Relaxed structures from a DFT study of these cases:
- a Ge dangling bond (backed by two Si and one Ge) with added H near the interface of SiO2 on relaxed Si0.25Ge0.75(001)
- a Ge dangling bond (backed by two Si and one Ge) near the interface of SiO2 on relaxed Si0.25Ge0.75(001)

They can include metastable forms and reference structures, such as a clean host or a free molecule. Learned potentials proposed many of the starting structures, and made any amorphous part.

A periodic cell (Ge70H5O72Si66, net moment 1 μB), relaxed in r2SCAN:
213
Lattice="11.2212 0 0 0 11.2212 0 0.0683 0.5976 30.4881" pbc="T T T"
O 10.595 5.552 0.096
O 11.153 0.31 0.337
O 5.388 9.286 0.443
O 3.59 11.112 0.44
Ge 6.692 1.163 0.494
Ge 1.69 7.418 0.47
Si 4.819 4.805 0.694
Si 6.7 6.366 0.702
Si 0.986 1.477 0.802
Si 10.1 10.366 0.814
Si 9.654 4.482 0.879
Si 5.904 8.352 1.692
Si 2.774 0.368 1.814
Ge 2.936 5.806 1.844
Ge 5.686 2.925 1.919
Ge 0.117 8.638 1.948
Ge 8.362 0.175 2.022
Ge 11.071 3.027 2.098
Ge 8.327 5.74 2.307
Ge 4.192 1.589 3.318
Ge 1.498 4.395 3.3
Ge 4.317 7.256 3.269
Ge 7.07 9.789 3.294
Ge 1.596 10.017 3.309
Ge 9.883 7.258 3.404
Ge 9.729 1.586 3.506
Ge 7.031 4.182 3.575
Ge 5.605 11.266 4.649
Ge 0.052 0.127 4.741
Si 2.851 2.996 4.744
Ge 0.077 5.771 4.734
Si 2.931 8.613 4.737
Ge 5.586 5.736 4.775
Si 8.496 8.596 4.81
Si 8.456 2.93 4.975
Ge 7.016 1.439 6.135
Ge 1.458 1.588 6.125
Ge 1.489 7.213 6.112
Ge 7.072 7.158 6.133
Si 4.246 9.964 6.147
Si 4.196 4.359 6.164
Si 9.915 4.371 6.15
Si 9.87 9.965 6.162
Ge 2.862 0.153 7.541
Ge 5.599 2.887 7.483
Ge 8.545 5.772 7.502
Ge 5.648 8.59 7.539
Ge 0.045 2.975 7.557
Ge 2.829 5.761 7.559
Ge 0.043 8.587 7.553
Ge 8.476 11.332 7.569
Ge 7.327 4.074 8.713
Ge 9.879 1.54 8.98
Ge 4.214 1.583 9.015
Ge 1.437 4.361 9.001
Ge 9.838 7.198 9.006
Ge 4.155 7.267 8.961
Ge 1.45 9.984 8.999
Ge 7.056 9.957 8.997
H 6.304 5.027 9.667
Si 8.536 2.909 10.376
Si 2.839 3.004 10.4
Ge 11.218 5.745 10.404
Si 2.828 8.618 10.399
Si 8.43 8.592 10.393
Ge 0.034 11.363 10.411
Ge 5.637 11.378 10.406
Ge 5.349 6 10.613
Si 9.798 9.969 11.744
Ge 1.455 1.618 11.8
Ge 7.073 1.613 11.783
Si 9.816 4.337 11.773
Si 4.129 4.378 11.844
Ge 1.439 7.169 11.767
Ge 7.025 7.251 11.832
Si 4.229 9.976 11.766
Ge 8.405 5.726 13.144
Ge 11.164 8.553 13.096
Ge 11.232 3.02 13.224
Ge 5.646 3.073 13.164
Ge 5.576 8.621 13.236
Ge 2.896 11.401 13.159
Ge 8.471 11.379 13.187
Ge 2.766 5.729 13.261
Ge 1.379 9.969 14.424
Ge 4.325 1.627 14.586
Ge 9.83 1.612 14.639
Ge 9.813 7.098 14.556
Ge 4.125 7.201 14.65
Ge 7.073 9.961 14.613
Ge 6.984 4.474 14.694
Ge 1.402 4.355 14.772
Si 8.494 8.543 15.937
Si 2.65 8.609 15.929
Si 8.416 3.034 15.993
Ge 0.072 11.359 15.959
Ge 5.741 11.401 16.022
Si 2.866 2.889 16.06
Ge 11.2 5.832 16.16
Ge 5.551 5.936 16.155
Ge 3.757 10.384 17.042
Si 2.029 0.872 17.135
Si 10.299 9.523 17.114
Si 0.821 7.848 17.265
Si 7.206 1.575 17.355
Si 4.254 4.313 17.397
Si 7.049 7.406 17.438
Ge 9.876 4.221 17.51
H 10.904 3.181 17.983
O 8.415 0.918 18.289
O 7.728 6.298 18.408
O 3.293 5.097 18.522
O 6.478 8.571 18.464
H 3.956 10.028 18.512
Si 5.543 2.688 18.557
O 9.877 9.947 18.654
O 1.852 0.817 18.796
O 1.018 7.725 18.915
O 4.359 1.627 18.987
Si 8.87 5.525 19.248
Si 9 11.097 19.381
Si 2.921 1.601 19.73
O 0.884 5.239 19.668
Si 2.372 4.639 19.778
O 9.938 6.632 19.787
O 2.265 3.056 19.861
O 6.224 3.188 19.939
Si 0.32 6.726 19.982
Si 6.645 9.177 19.96
O 7.697 10.397 20.05
O 9.966 0.628 20.465
O 8.148 4.857 20.544
O 5.202 9.707 20.506
Si 6.704 4.284 21.006
O 5.572 5.439 21.046
O 7.14 8.018 21
O 3.185 1.005 21.192
O 2.972 5.128 21.186
O 3.954 7.519 21.263
O 0.671 7.181 21.487
Si 4.214 5.989 21.712
Si 4.409 8.996 21.738
Si 10.554 11.471 21.939
O 3.116 9.832 22.205
O 10.05 9.953 22.153
O 0.943 11.462 22.187
O 6.845 3.515 22.406
Si 2.551 11.349 22.38
Si 6.931 7.992 22.611
O 5.525 8.772 22.923
O 9.896 1.241 23.026
Si 0.507 6.918 23.069
O 6.908 6.474 23.154
O 4.229 5.852 23.323
O 11.027 5.495 23.371
O 8.138 8.689 23.379
Si 9.66 9.153 23.49
O 10.746 8.006 23.726
O 3.093 0.647 23.814
O 1.932 7.011 23.811
Si 6.568 3.062 23.925
O 5.185 2.248 24.065
O 9.849 3.466 24.343
O 7.713 2.011 24.36
Si 9.325 1.962 24.352
Si 3.21 6.314 24.496
Si 10.145 5.003 24.635
Si 7.185 5.931 24.661
O 6.578 4.43 24.814
O 8.786 5.855 24.839
O 9.674 10.098 24.763
Si 4.08 1.386 24.87
O 2.796 5.01 25.339
O 3.93 7.39 25.457
O 9.817 1.235 25.715
O 3.179 2.434 25.697
O 6.533 7.004 25.7
O 4.769 11.585 25.939
O 10.998 5.141 25.994
Si 10.233 10.921 25.994
O 0.627 10.792 26.105
Si 3.224 3.877 26.398
Si 5.199 7.596 26.442
O 5.234 9.162 26.869
O 4.671 4.189 27.042
Si 4.521 10.588 27.209
O 9.591 10.292 27.342
O 2.914 10.433 27.365
Si 1.434 11.031 27.495
O 2.205 3.855 27.627
Si 10.753 5.079 27.581
O 1.343 1.382 27.814
O 5.027 6.707 27.786
O 9.248 5.583 27.925
O 10.96 3.561 28.15
Si 5.257 5.151 28.195
O 6.821 4.749 28.311
O 0.6 6.1 28.261
Si 1.196 2.872 28.391
O 5.05 11.174 28.644
Si 10.308 9.748 28.686
O 0.646 10.225 28.661
O 10.35 8.15 28.865
Si 8.091 5.424 29.039
Si 0.195 7.079 29.492
O 4.54 4.939 29.629
H 7.447 2.31 29.738
O 7.556 6.824 29.709
O 9.5 10.386 29.925
O 1.585 2.844 29.952
O 8.689 4.469 30.227
Si 5.114 11.333 30.281
H 2.759 9.04 30.427

A periodic cell (Ge70H5O72Si66, charge +1), relaxed in r2SCAN:
213
Lattice="11.2212 0 0 0 11.2212 0 0.0683 0.5976 30.4881" pbc="T T T"
O 10.579 5.563 0.106
O 11.138 0.314 0.345
O 3.574 11.119 0.433
Ge 6.675 1.168 0.486
Ge 1.671 7.421 0.461
O 5.37 9.296 0.452
Si 4.79 4.809 0.694
Si 6.676 6.371 0.701
Si 0.97 1.485 0.797
Si 10.083 10.37 0.81
Si 9.634 4.489 0.876
Si 5.883 8.359 1.695
Si 2.759 0.372 1.804
Ge 2.902 5.809 1.847
Ge 5.669 2.928 1.91
Ge 0.101 8.639 1.939
Ge 8.342 0.183 2.015
Ge 11.046 3.03 2.093
Ge 8.302 5.744 2.304
Ge 4.173 1.596 3.31
Ge 1.453 4.4 3.307
Ge 4.294 7.254 3.263
Ge 7.05 9.807 3.297
Ge 1.579 10.019 3.298
Ge 9.855 7.267 3.391
Ge 9.708 1.59 3.502
Ge 7.01 4.183 3.57
Ge 0.034 0.128 4.728
Si 2.82 2.995 4.731
Ge 0.015 5.774 4.743
Si 2.914 8.613 4.724
Ge 5.582 11.283 4.654
Ge 5.562 5.735 4.766
Si 8.48 8.607 4.803
Si 8.433 2.933 4.972
Ge 6.996 1.455 6.147
Ge 1.433 1.586 6.114
Si 4.168 4.351 6.143
Ge 1.451 7.217 6.082
Ge 7.06 7.159 6.111
Si 4.229 9.962 6.138
Si 9.858 4.375 6.185
Si 9.856 9.973 6.156
Ge 5.569 2.909 7.494
Ge 2.78 5.751 7.511
Ge 0.029 8.588 7.541
Ge 5.647 8.586 7.515
Ge 2.842 11.365 7.524
Ge 0.023 2.974 7.55
Ge 8.456 5.771 7.555
Ge 8.463 11.337 7.563
Ge 7.068 4.259 8.899
Ge 4.164 7.214 8.9
Ge 4.198 1.559 8.995
Ge 9.839 1.571 8.98
Ge 1.428 4.349 8.991
Ge 9.841 7.185 8.993
Ge 1.455 9.965 8.986
Ge 7.047 9.954 8.989
Ge 5.374 5.509 10.132
Si 2.822 2.966 10.382
Si 8.468 2.958 10.381
Ge 11.221 5.736 10.397
Si 2.852 8.58 10.391
Si 8.508 8.655 10.365
Ge 0.043 11.387 10.398
Ge 5.64 11.378 10.397
H 6.405 6.468 10.986
Si 4.24 9.966 11.744
Ge 1.458 1.603 11.804
Ge 7.086 1.592 11.788
Si 4.162 4.307 11.802
Si 9.827 4.325 11.765
Ge 1.449 7.154 11.755
Si 9.849 9.998 11.755
Ge 7.274 7.419 12.01
Ge 11.2 8.55 13.097
Ge 5.673 3.045 13.169
Ge 11.243 3.01 13.221
Ge 2.817 5.723 13.212
Ge 8.484 5.696 13.211
Ge 2.914 11.387 13.153
Ge 8.498 11.38 13.193
Ge 5.563 8.629 13.252
Ge 1.405 9.963 14.43
Ge 4.346 1.607 14.587
Ge 9.88 7.1 14.594
Ge 7.108 9.954 14.617
Ge 9.85 1.609 14.652
Ge 1.452 4.34 14.741
Ge 6.993 4.463 14.705
Ge 4.143 7.174 14.655
Si 8.522 8.531 15.949
Si 2.676 8.602 15.928
Si 8.44 3.031 16.003
Ge 0.093 11.349 15.963
Ge 5.766 11.389 16.025
Si 2.893 2.873 16.053
Ge 0.049 5.817 16.173
Ge 5.571 5.923 16.165
Ge 3.784 10.373 17.044
Si 2.051 0.861 17.135
Si 10.323 9.516 17.126
Si 0.855 7.844 17.279
Si 7.227 1.569 17.361
Si 4.27 4.301 17.401
Si 7.069 7.395 17.445
Ge 9.913 4.213 17.515
H 10.93 3.158 17.977
O 8.441 0.905 18.277
O 7.749 6.273 18.393
O 3.297 5.093 18.503
O 6.498 8.557 18.464
H 3.987 10.014 18.511
Si 5.559 2.677 18.568
O 9.898 9.941 18.66
O 1.872 0.804 18.79
O 1.047 7.725 18.922
O 4.372 1.617 18.986
Si 8.892 5.519 19.252
Si 9.017 11.091 19.386
Si 2.933 1.596 19.732
O 0.897 5.239 19.66
O 2.274 3.051 19.834
Si 2.384 4.635 19.77
O 9.956 6.638 19.769
O 6.248 3.183 19.94
Si 0.337 6.726 19.987
Si 6.657 9.169 19.964
O 7.706 10.393 20.038
O 9.978 0.629 20.463
O 8.167 4.85 20.541
O 5.21 9.697 20.496
Si 6.72 4.282 21.012
O 5.587 5.436 21.038
O 7.155 8.014 21.002
O 3.188 1.009 21.195
O 2.993 5.119 21.171
O 3.965 7.513 21.259
O 0.676 7.18 21.49
Si 4.229 5.984 21.71
Si 4.416 8.992 21.734
Si 10.559 11.472 21.943
O 3.123 9.831 22.192
O 10.045 9.956 22.151
O 0.948 11.457 22.185
O 6.853 3.515 22.411
Si 2.555 11.345 22.381
Si 6.937 7.99 22.615
O 5.533 8.775 22.917
O 9.9 1.246 23.023
Si 0.512 6.923 23.076
O 6.904 6.472 23.157
O 4.234 5.84 23.318
O 11.028 5.502 23.375
O 8.145 8.683 23.384
Si 9.664 9.157 23.492
O 10.758 8.018 23.728
O 3.098 0.641 23.814
O 1.942 7.012 23.804
Si 6.57 3.06 23.931
O 5.182 2.253 24.068
Si 9.325 1.966 24.349
O 9.836 3.474 24.332
O 7.712 2.003 24.36
Si 3.214 6.308 24.492
Si 10.14 5.006 24.634
Si 7.185 5.932 24.666
O 6.583 4.429 24.819
O 8.787 5.866 24.84
O 9.673 10.107 24.761
Si 4.079 1.386 24.871
O 2.791 5.006 25.333
O 3.934 7.384 25.451
O 9.824 1.245 25.713
O 3.171 2.428 25.697
O 6.533 7.001 25.708
O 4.766 11.584 25.94
O 10.988 5.135 25.997
Si 10.232 10.929 25.992
O 0.624 10.791 26.109
Si 3.211 3.873 26.395
Si 5.196 7.595 26.442
O 5.227 9.161 26.871
O 4.655 4.186 27.047
Si 4.514 10.587 27.206
O 9.583 10.303 27.34
O 2.909 10.435 27.374
Si 1.428 11.03 27.5
O 2.186 3.856 27.62
Si 10.736 5.076 27.582
O 1.331 1.38 27.825
O 5.015 6.708 27.788
O 9.231 5.585 27.929
O 10.942 3.56 28.159
Si 5.238 5.153 28.195
O 6.801 4.746 28.321
O 0.581 6.098 28.266
Si 1.181 2.874 28.389
O 5.046 11.174 28.643
Si 10.295 9.754 28.681
O 0.636 10.224 28.666
O 10.329 8.155 28.868
Si 8.071 5.426 29.039
Si 0.172 7.082 29.488
O 4.516 4.946 29.632
H 7.437 2.321 29.738
O 7.534 6.826 29.714
O 9.486 10.391 29.923
O 1.571 2.853 29.952
O 8.67 4.475 30.231
Si 5.098 11.338 30.274
H 2.751 9.042 30.439

A periodic cell (Ge70H5O72Si66, charge +1), relaxed in r2SCAN:
213
Lattice="11.2212 0 0 0 11.2212 0 0.0683 0.5976 30.4881" pbc="T T T"
O 10.591 5.564 0.095
O 11.148 0.318 0.341
O 5.382 9.304 0.444
O 3.585 11.127 0.429
Ge 6.685 1.176 0.479
Ge 1.682 7.426 0.454
Si 4.804 4.818 0.69
Si 6.689 6.38 0.698
Si 0.98 1.489 0.795
Si 10.092 10.374 0.805
Si 9.645 4.494 0.869
Si 5.895 8.369 1.689
Si 2.771 0.38 1.8
Ge 2.915 5.817 1.842
Ge 5.682 2.937 1.904
Ge 0.113 8.645 1.933
Ge 8.353 0.189 2.008
Ge 11.058 3.037 2.088
Ge 8.319 5.752 2.299
Ge 4.186 1.606 3.305
Ge 1.469 4.406 3.302
Ge 4.309 7.262 3.256
Ge 7.061 9.817 3.294
Ge 1.592 10.025 3.29
Ge 9.874 7.272 3.39
Ge 9.72 1.595 3.494
Ge 7.025 4.192 3.562
Ge 0.048 0.135 4.719
Si 2.838 3.006 4.728
Ge 0.042 5.782 4.744
Si 2.929 8.623 4.715
Ge 5.597 11.299 4.654
Ge 5.577 5.743 4.76
Si 8.492 8.612 4.795
Si 8.449 2.94 4.962
Ge 7.009 1.476 6.15
Ge 1.447 1.595 6.106
Si 4.187 4.361 6.144
Ge 1.49 7.218 6.086
Ge 7.074 7.166 6.107
Si 4.24 9.974 6.129
Si 9.868 9.979 6.142
Si 9.877 4.378 6.172
Ge 2.857 0.157 7.518
Ge 5.592 2.935 7.507
Ge 0.042 2.982 7.544
Ge 2.829 5.769 7.532
Ge 8.471 5.763 7.538
Ge 0.056 8.598 7.518
Ge 5.646 8.591 7.503
Ge 8.475 11.346 7.55
Ge 7.075 4.295 8.92
Ge 4.23 7.204 8.938
Ge 4.212 1.576 8.989
Ge 9.855 1.569 8.965
Ge 1.453 4.358 8.979
Ge 9.867 7.185 8.954
Ge 1.468 9.971 8.974
Ge 7.051 9.959 8.962
Ge 5.587 5.686 10.286
Si 8.497 8.633 10.321
Si 2.852 2.997 10.381
Si 8.485 2.96 10.357
Ge 11.23 5.734 10.38
Si 2.858 8.573 10.371
Ge 0.038 11.376 10.389
Ge 5.653 11.384 10.386
Ge 7.269 6.95 11.507
Ge 1.45 7.158 11.741
Si 4.194 10.011 11.72
Si 9.831 9.972 11.736
Ge 1.463 1.619 11.778
Ge 7.089 1.608 11.772
Si 9.861 4.295 11.753
Si 4.219 4.361 11.763
H 6.203 7.68 12.554
Ge 11.192 8.547 13.08
Ge 0.037 2.997 13.213
Ge 5.66 3.05 13.152
Ge 2.818 5.718 13.185
Ge 8.49 5.662 13.159
Ge 2.884 11.413 13.151
Ge 8.497 11.386 13.162
Ge 5.363 8.8 13.427
Ge 1.382 9.969 14.422
Ge 9.844 7.104 14.547
Ge 4.334 1.62 14.578
Ge 9.841 1.612 14.638
Ge 7.124 9.978 14.618
Ge 1.446 4.348 14.728
Ge 6.985 4.464 14.677
Ge 4.057 7.162 14.71
Si 8.503 8.521 15.933
Si 2.881 2.883 16.049
Si 8.426 3.038 15.987
Si 2.622 8.616 15.955
Ge 0.073 11.354 15.959
Ge 5.748 11.402 16.02
Ge 11.236 5.826 16.14
Ge 5.565 5.925 16.157
Ge 3.766 10.382 17.045
Si 2.032 0.87 17.129
Si 10.292 9.522 17.116
Si 0.805 7.847 17.278
Si 7.216 1.581 17.356
Si 4.26 4.304 17.398
Si 7.053 7.4 17.44
Ge 9.901 4.218 17.497
H 10.925 3.169 17.955
O 8.427 0.92 18.276
O 7.739 6.278 18.383
O 3.289 5.102 18.497
O 6.49 8.566 18.459
H 3.975 10.028 18.512
Si 5.542 2.677 18.566
O 9.862 9.942 18.648
O 1.853 0.81 18.784
O 1.011 7.727 18.918
O 4.356 1.611 18.97
Si 8.878 5.515 19.24
Si 8.998 11.099 19.384
Si 2.92 1.597 19.723
O 0.887 5.24 19.654
O 2.271 3.057 19.825
Si 2.376 4.641 19.763
O 9.938 6.627 19.776
O 6.218 3.174 19.946
Si 0.319 6.722 19.988
Si 6.645 9.177 19.961
O 7.684 10.409 20.037
O 9.969 0.628 20.457
O 8.15 4.836 20.521
O 5.196 9.699 20.491
Si 6.705 4.278 21.007
O 5.579 5.438 21.033
O 7.148 8.022 20.997
O 3.178 1.01 21.186
O 2.984 5.123 21.165
O 3.955 7.516 21.257
O 0.668 7.179 21.486
Si 4.221 5.986 21.706
Si 4.406 8.995 21.733
Si 10.55 11.472 21.938
O 10.042 9.955 22.145
O 3.114 9.835 22.192
O 0.94 11.462 22.179
O 6.85 3.518 22.407
Si 2.547 11.35 22.377
Si 6.932 7.995 22.61
O 5.526 8.778 22.912
O 9.889 1.246 23.016
O 6.902 6.476 23.149
Si 0.508 6.923 23.073
O 4.228 5.842 23.314
O 11.028 5.5 23.371
O 8.139 8.689 23.38
Si 9.659 9.159 23.488
O 10.75 8.016 23.724
O 3.091 0.651 23.807
O 1.938 7.016 23.801
Si 6.566 3.064 23.927
O 5.178 2.257 24.06
Si 9.319 1.966 24.345
O 9.833 3.474 24.324
O 7.707 2.007 24.359
Si 3.212 6.314 24.489
Si 10.139 5.005 24.629
Si 7.184 5.936 24.66
O 6.579 4.434 24.813
O 8.786 5.866 24.832
O 9.674 10.11 24.756
Si 4.075 1.392 24.865
O 2.791 5.014 25.334
O 3.935 7.392 25.443
O 9.822 1.246 25.707
O 3.171 2.436 25.692
O 6.535 7.008 25.699
O 4.765 11.59 25.931
O 10.988 5.132 25.991
Si 10.233 10.931 25.988
O 0.626 10.797 26.103
Si 3.214 3.88 26.393
Si 5.197 7.602 26.435
O 5.23 9.167 26.863
O 4.659 4.192 27.043
Si 4.517 10.593 27.2
O 9.586 10.304 27.335
O 2.912 10.44 27.367
Si 1.43 11.036 27.494
O 2.191 3.861 27.619
Si 10.742 5.081 27.577
O 1.335 1.386 27.817
O 5.018 6.714 27.78
O 9.237 5.591 27.923
O 10.948 3.567 28.157
Si 5.244 5.16 28.19
O 6.807 4.756 28.313
O 0.589 6.106 28.253
Si 1.186 2.879 28.386
O 5.051 11.181 28.636
Si 10.3 9.757 28.677
O 0.64 10.229 28.66
O 10.337 8.159 28.863
Si 8.078 5.434 29.034
Si 0.183 7.086 29.48
O 4.526 4.956 29.628
H 7.448 2.327 29.73
O 7.543 6.834 29.708
O 1.58 2.856 29.948
O 9.493 10.396 29.919
O 8.677 4.482 30.225
Si 5.108 11.346 30.267
H 2.76 9.048 30.428

A periodic cell (Ge70H5O72Si66, charge +1), relaxed in r2SCAN:
213
Lattice="11.2212 0 0 0 11.2212 0 0.0683 0.5976 30.4881" pbc="T T T"
O 10.588 5.559 0.102
O 11.136 0.319 0.347
O 3.575 11.129 0.429
Ge 6.674 1.175 0.483
Ge 1.671 7.423 0.456
O 5.369 9.304 0.456
Si 4.792 4.816 0.692
Si 6.679 6.379 0.699
Si 0.969 1.49 0.797
Si 10.076 10.374 0.802
Si 9.638 4.493 0.875
Si 5.882 8.367 1.697
Si 2.76 0.381 1.8
Ge 2.903 5.814 1.846
Ge 5.67 2.937 1.907
Ge 0.091 8.641 1.926
Ge 8.341 0.191 2.012
Ge 11.049 3.036 2.097
Ge 8.31 5.755 2.301
Ge 4.173 1.609 3.308
Ge 1.458 4.407 3.312
Ge 4.295 7.26 3.262
Ge 7.048 9.819 3.299
Ge 1.567 10.024 3.277
Ge 9.865 7.271 3.398
Ge 9.706 1.595 3.501
Ge 7.011 4.197 3.562
Ge 0.041 0.137 4.721
Si 2.83 3.009 4.738
Si 2.888 8.616 4.7
Ge 5.583 11.303 4.658
Ge 5.565 5.743 4.768
Ge 0.031 5.783 4.759
Si 8.479 8.613 4.798
Si 8.44 2.956 4.962
Ge 1.433 1.599 6.112
Ge 1.473 7.218 6.107
Ge 7.072 7.163 6.114
Si 4.186 9.982 6.098
Si 9.872 9.965 6.141
Ge 6.986 1.506 6.15
Si 4.178 4.364 6.158
Si 9.86 4.387 6.19
Ge 2.836 0.161 7.527
Ge 8.529 0.181 7.518
Ge 5.588 2.963 7.541
Ge 5.558 8.556 7.451
Ge 0.035 2.989 7.554
Ge 2.825 5.77 7.551
Ge 8.45 5.76 7.572
Ge 0.043 8.599 7.55
Ge 6.806 10.216 8.716
Ge 4.173 1.606 8.994
Ge 9.864 1.591 9.005
Ge 7.056 4.322 8.978
Ge 1.451 4.352 8.997
Ge 9.886 7.146 8.985
Ge 4.221 7.188 8.983
Ge 1.465 9.969 8.992
H 7.574 9.106 9.712
Ge 5.584 0.216 10.432
Si 2.838 3.001 10.405
Si 8.477 2.97 10.385
Ge 0.024 5.708 10.415
Ge 5.62 5.736 10.371
Si 2.857 8.578 10.39
Ge 0.049 11.374 10.409
Si 8.635 8.379 10.609
Ge 1.479 1.601 11.81
Ge 7.103 1.603 11.799
Si 9.836 4.307 11.791
Si 4.221 4.359 11.775
Ge 1.466 7.142 11.765
Ge 7.023 7.099 11.844
Si 4.245 9.937 11.759
Si 9.857 9.989 11.79
Ge 11.208 8.52 13.117
Ge 0.035 2.989 13.232
Ge 5.664 3.044 13.173
Ge 2.837 5.703 13.216
Ge 8.444 5.667 13.196
Ge 5.6 8.563 13.207
Ge 2.923 11.371 13.16
Ge 8.483 11.362 13.21
Ge 1.412 9.949 14.438
Ge 4.35 1.593 14.589
Ge 9.846 7.068 14.575
Ge 4.149 7.171 14.648
Ge 7.095 9.907 14.599
Ge 9.853 1.593 14.656
Ge 1.459 4.329 14.742
Ge 7 4.428 14.721
Si 8.518 8.51 15.944
Si 2.679 8.582 15.932
Si 8.441 3.003 16.015
Ge 0.093 11.331 15.967
Ge 5.764 11.356 16.011
Si 2.896 2.858 16.056
Ge 11.254 5.798 16.157
Ge 5.571 5.907 16.159
Ge 3.782 10.358 17.045
Si 2.051 0.847 17.137
Si 10.32 9.494 17.122
Si 0.849 7.821 17.268
Si 7.224 1.533 17.356
Si 4.274 4.285 17.401
Si 7.066 7.376 17.443
Ge 9.915 4.193 17.517
H 10.938 3.145 17.981
O 8.437 0.874 18.275
O 7.748 6.255 18.392
O 3.299 5.074 18.505
O 6.498 8.54 18.463
H 3.988 10.002 18.512
Si 5.561 2.656 18.564
O 9.899 9.914 18.659
O 1.871 0.789 18.793
O 1.044 7.705 18.912
O 4.372 1.603 18.989
Si 8.892 5.502 19.25
Si 9.019 11.065 19.385
Si 2.932 1.581 19.733
O 0.896 5.223 19.66
O 2.273 3.036 19.839
Si 2.384 4.62 19.77
O 9.955 6.622 19.768
O 6.258 3.165 19.931
Si 0.336 6.71 19.982
Si 6.658 9.151 19.963
O 7.71 10.371 20.043
O 9.982 0.61 20.457
O 8.168 4.836 20.542
O 5.212 9.683 20.495
Si 6.721 4.265 21.006
O 5.586 5.417 21.032
O 7.153 7.995 21.003
O 3.188 0.995 21.197
O 2.99 5.107 21.172
O 3.968 7.499 21.26
O 0.677 7.169 21.484
Si 4.23 5.969 21.707
Si 4.418 8.979 21.735
Si 10.559 11.457 21.939
O 10.044 9.942 22.147
O 3.126 9.818 22.195
O 0.947 11.44 22.186
O 6.849 3.502 22.407
Si 2.555 11.331 22.382
Si 6.938 7.976 22.615
O 5.535 8.764 22.918
O 9.899 1.234 23.016
Si 0.514 6.911 23.069
O 6.901 6.458 23.157
O 4.236 5.826 23.316
O 11.028 5.491 23.371
O 8.147 8.665 23.384
Si 9.665 9.143 23.489
O 10.761 8.005 23.726
O 3.095 0.63 23.815
O 1.943 6.999 23.798
Si 6.569 3.048 23.927
O 5.181 2.243 24.067
Si 9.324 1.955 24.341
O 9.834 3.464 24.325
O 7.711 1.991 24.356
Si 3.216 6.298 24.487
Si 10.139 4.996 24.628
Si 7.183 5.92 24.665
O 6.583 4.416 24.818
O 8.786 5.855 24.838
O 9.678 10.097 24.756
Si 4.077 1.377 24.869
O 2.795 4.999 25.333
O 3.935 7.378 25.444
O 9.825 1.236 25.706
O 3.171 2.42 25.699
O 6.533 6.99 25.708
O 4.765 11.576 25.939
O 10.985 5.125 25.993
Si 10.234 10.921 25.986
O 0.626 10.787 26.109
Si 3.212 3.866 26.394
Si 5.195 7.588 26.437
O 5.225 9.153 26.87
O 4.655 4.177 27.051
Si 4.514 10.581 27.205
O 9.582 10.295 27.333
O 2.908 10.433 27.379
Si 1.427 11.028 27.501
O 2.184 3.852 27.618
Si 10.734 5.075 27.578
O 1.327 1.378 27.827
O 5.01 6.703 27.785
O 9.23 5.586 27.928
O 10.94 3.562 28.16
Si 5.236 5.149 28.195
O 6.8 4.747 28.324
O 0.579 6.103 28.257
Si 1.178 2.873 28.387
O 5.048 11.17 28.641
Si 10.291 9.754 28.678
O 0.633 10.222 28.666
O 10.325 8.156 28.875
Si 8.071 5.429 29.038
Si 0.173 7.082 29.483
O 4.516 4.948 29.633
H 7.439 2.327 29.736
O 7.535 6.831 29.712
O 9.479 10.402 29.913
O 1.568 2.857 29.951
O 8.669 4.481 30.233
Si 5.099 11.343 30.271
H 2.749 9.049 30.438
